Relaxed crystal structures

CuSi4P3 (Cm), relaxed in r2SCAN:
{"group": "Cm", "cell": {"a": 7.462, "b": 7.461, "c": 6.463, "beta": 125.46}, "sites": [["Cu", "2a", 0, 0, 0], ["Si", "2a", 0.5148, 0, 0.0085], ["Si", "4b", 0.5142, 0.2504, 0.5047], ["Si", "2a", 0.3709, 0, 0.2423], ["P", "2a", 0.8878, 0, 0.2544], ["P", "4b", 0.8934, 0.2496, 0.7626]]}

Na5CuP2 (P63/mmc), relaxed in r2SCAN:
{"group": "P6_3/mmc", "cell": {"a": 4.943, "c": 16.715}, "sites": [["Cu", "2c", "1/3", "2/3", 0.25], ["P", "4f", "1/3", "2/3", 0.1199], ["Na", "4f", "1/3", "2/3", 0.9488], ["Na", "4e", 0, 0, 0.1398], ["Na", "2d", "1/3", "2/3", 0.75]]}

TiCu2Al2Si3P8 (P-4), relaxed in r2SCAN:
{"group": "P-4", "cell": {"a": 5.304, "c": 10.764}, "sites": [["Cu", "1a", 0, 0, 0], ["Cu", "1d", 0.5, 0.5, 0.5], ["Si", "1b", 0, 0, 0.5], ["Ti", "1c", 0.5, 0.5, 0], ["Al", "2g", 0, 0.5, 0.2552], ["Si", "2g", 0, 0.5, 0.7422], ["P", "4h", 0.2433, 0.2588, 0.6169], ["P", "4h", 0.7452, 0.7671, 0.1313]]}

CuZnSiP5 (I-4), relaxed in r2SCAN:
{"group": "I-4", "cell": {"a": 5.294, "c": 10.243}, "sites": [["Cu", "2a", 0, 0, 0], ["Zn", "2c", 0, 0.5, 0.25], ["P", "2b", 0, 0, 0.5], ["Si", "2d", 0, 0.5, 0.75], ["P", "8g", 0.238, 0.2519, 0.6203]]}

Cu2ZnAlSi3AsP8 (P-4), relaxed in r2SCAN:
{"group": "P-4", "cell": {"a": 5.338, "c": 10.45}, "sites": [["Zn", "1a", 0, 0, 0], ["Al", "1d", 0.5, 0.5, 0.5], ["Si", "1b", 0, 0, 0.5], ["As", "1c", 0.5, 0.5, 0], ["Cu", "2g", 0, 0.5, 0.7474], ["Si", "2g", 0, 0.5, 0.2498], ["P", "4h", 0.238, 0.7576, 0.3712], ["P", "4h", 0.7501, 0.2524, 0.8668]]}

Cu3ZnAl2Si5AsP12 (I-4), relaxed in r2SCAN:
{"group": "I-4", "cell": {"a": 5.327, "c": 31.348}, "sites": [["Zn", "2a", 0, 0, 0], ["As", "2b", 0, 0, 0.5], ["Si", "4e", 0, 0, 0.1672], ["Al", "4e", 0, 0, 0.3335], ["Si", "4f", 0, 0.5, 0.0834], ["Cu", "4f", 0, 0.5, 0.9157], ["Cu", "2c", 0, 0.5, 0.25], ["Si", "2d", 0, 0.5, 0.75], ["P", "8g", 0.7501, 0.2525, 0.9556], ["P", "8g", 0.2375, 0.7584, 0.1239], ["P", "8g", 0.7566, 0.7593, 0.2099]]}

Cu3ZnGa2Si5AsP12 (I-4), relaxed in r2SCAN:
{"group": "I-4", "cell": {"a": 5.317, "c": 31.401}, "sites": [["Zn", "2a", 0, 0, 0], ["As", "2b", 0, 0, 0.5], ["Si", "4e", 0, 0, 0.1673], ["Ga", "4e", 0, 0, 0.3335], ["Si", "4f", 0, 0.5, 0.0836], ["Cu", "4f", 0, 0.5, 0.9158], ["Cu", "2c", 0, 0.5, 0.25], ["Si", "2d", 0, 0.5, 0.75], ["P", "8g", 0.7501, 0.2521, 0.9555], ["P", "8g", 0.2389, 0.7593, 0.1239], ["P", "8g", 0.7574, 0.7581, 0.21]]}

MgCu2AlSi3AsP8 (P-4), relaxed in r2SCAN:
{"group": "P-4", "cell": {"a": 5.397, "c": 10.482}, "sites": [["Mg", "1a", 0, 0, 0], ["Al", "1d", 0.5, 0.5, 0.5], ["Si", "1b", 0, 0, 0.5], ["As", "1c", 0.5, 0.5, 0], ["Cu", "2g", 0, 0.5, 0.7449], ["Si", "2g", 0, 0.5, 0.2532], ["P", "4h", 0.2363, 0.7589, 0.3727], ["P", "4h", 0.7386, 0.2599, 0.8612]]}

Cu3ZnGa2Si5AsP12 (P1), relaxed in r2SCAN:
{"group": "P1", "cell": {"a": 5.326, "b": 5.311, "c": 16.076, "alpha": 99.52, "beta": 99.35, "gamma": 89.96}, "sites": [["Zn", "1a", 0.0052, 0.0083, -0.0047], ["P", "1a", 0.4928, 0.4964, -0.0033], ["Si", "1a", 0.1681, 0.1661, 0.3346], ["Si", "1a", 0.8324, 0.8332, 0.6656], ["Ga", "1a", 0.3329, 0.3343, 0.6685], ["Ga", "1a", 0.6693, 0.6671, 0.3322], ["Si", "1a", 0.0909, 0.5811, 0.166], ["Si", "1a", 0.4155, 0.9148, 0.8338], ["Cu", "1a", 0.913, 0.4162, 0.8329], ["Cu", "1a", 0.5742, 0.1015, 0.1697], ["Cu", "1a", 0.2513, 0.7496, 0.5001], ["Si", "1a", 0.75, 0.2506, 0.5002], ["P", "1a", 0.6912, 0.2189, 0.913], ["P", "1a", 0.2133, 0.6931, 0.9128], ["P", "1a", 0.303, 0.3023, 0.0829], ["As", "1a", 0.7814, 0.7938, 0.0845], ["P", "1a", 0.3643, 0.8845, 0.2471], ["P", "1a", 0.8904, 0.3642, 0.2468], ["P", "1a", 0.6362, 0.6388, 0.753], ["P", "1a", 0.1144, 0.1134, 0.7537], ["P", "1a", 0.9682, 0.968, 0.4205], ["P", "1a", 0.4541, 0.4519, 0.4194], ["P", "1a", 0.5474, 0.0335, 0.5804], ["P", "1a", 0.0324, 0.547, 0.5803]]}
